Relaxed surfaces of Ta3C2Au2 (R-3m)

Miller indices refer to the conventional cell with roughly a = 3.1 Å, c = 35.4 Å. A slab's termination, or an adsorbate's site, needn't be the most stable one. Unless it was free, the lattice is the bulk crystal's, which may come from another functional.

A (0001) slab (2 Au, 2 C and 3 Ta atoms), relaxed in RPBE:
7
Lattice="3.216 0 0 -1.608 2.7852 0 0 0 24.1442" pbc="T T F"
Au 0 0 7.462
Ta 0 1.857 9.623
C 1.608 0.928 10.736
Ta 0 0 12.072
C 0 1.857 13.408
Ta 1.608 0.928 14.521
Au 0 0 16.682

A (0001) slab with H added as an adsorbate (8 Au, 8 C, 1 H and 12 Ta atoms), relaxed in RPBE with the first 16 atoms held:
29
Lattice="6.4321 0 0 -3.216 5.5703 0 0 0 24.1442" pbc="T T F"
Au 0 0 6.212
Au 3.216 0 6.212
Au -1.608 2.785 6.212
Au 1.608 2.785 6.212
Ta 0 1.857 8.373
Ta 3.216 1.857 8.373
Ta -1.608 4.642 8.373
Ta 1.608 4.642 8.373
C 1.608 0.928 9.486
C 4.824 0.928 9.486
C 0 3.714 9.486
C 3.216 3.714 9.486
Ta 0 0 10.822
Ta 3.216 0 10.822
Ta -1.608 2.785 10.822
Ta 1.608 2.785 10.822
C 3.216 1.857 12.141
C 0 1.859 12.155
C -1.606 4.641 12.155
C 1.606 4.641 12.155
Ta 1.608 0.929 13.274
Ta 4.824 0.929 13.274
Ta 0 3.714 13.268
Ta 3.216 3.713 13.274
Au 3.216 0.001 15.414
Au 1.609 2.785 15.414
Au 4.823 2.785 15.414
Au 0 0 15.507
H 0 0 17.155

A (0001) slab with H added as an adsorbate (8 Au, 8 C, 1 H and 12 Ta atoms), relaxed in RPBE with the first 16 atoms held:
29
Lattice="6.4321 0 0 -3.216 5.5703 0 0 0 24.1442" pbc="T T F"
Au 0 0 6.212
Au 3.216 0 6.212
Au -1.608 2.785 6.212
Au 1.608 2.785 6.212
Ta 0 1.857 8.373
Ta 3.216 1.857 8.373
Ta -1.608 4.642 8.373
Ta 1.608 4.642 8.373
C 1.608 0.928 9.486
C 4.824 0.928 9.486
C 0 3.714 9.486
C 3.216 3.714 9.486
Ta 0 0 10.822
Ta 3.216 0 10.822
Ta -1.608 2.785 10.822
Ta 1.608 2.785 10.822
C 0.006 1.86 12.155
C 3.214 1.855 12.156
C -1.607 4.642 12.152
C 1.605 4.641 12.156
Ta 3.21 3.71 13.248
Ta 1.604 0.931 13.266
Ta 4.845 0.941 13.312
Ta 0 3.709 13.266
Au 3.282 0.038 15.415
Au 1.535 2.743 15.411
Au 4.744 2.885 15.468
Au 3.263 5.451 15.468
H -2.342 4.218 16.611

A (0001) slab with H added as an adsorbate (8 Au, 8 C, 1 H and 12 Ta atoms), relaxed in RPBE with the first 16 atoms held:
29
Lattice="6.4321 0 0 -3.216 5.5703 0 0 0 24.1442" pbc="T T F"
Au 0 0 6.212
Au 3.216 0 6.212
Au -1.608 2.785 6.212
Au 1.608 2.785 6.212
Ta 0 1.857 8.373
Ta 3.216 1.857 8.373
Ta -1.608 4.642 8.373
Ta 1.608 4.642 8.373
C 1.608 0.928 9.486
C 4.824 0.928 9.486
C 0 3.714 9.486
C 3.216 3.714 9.486
Ta 0 0 10.822
Ta 3.216 0 10.822
Ta -1.608 2.785 10.822
Ta 1.608 2.785 10.822
C 0 1.871 12.157
C 3.216 1.857 12.162
C -1.596 4.635 12.157
C 1.596 4.635 12.157
Ta 1.598 0.923 13.255
Ta 4.834 0.923 13.255
Ta 0 3.714 13.332
Ta 3.216 3.725 13.255
Au 0 0 15.418
Au 3.216 0.159 15.469
Au 1.746 2.706 15.469
Au 4.686 2.706 15.469
H 0 3.714 15.461
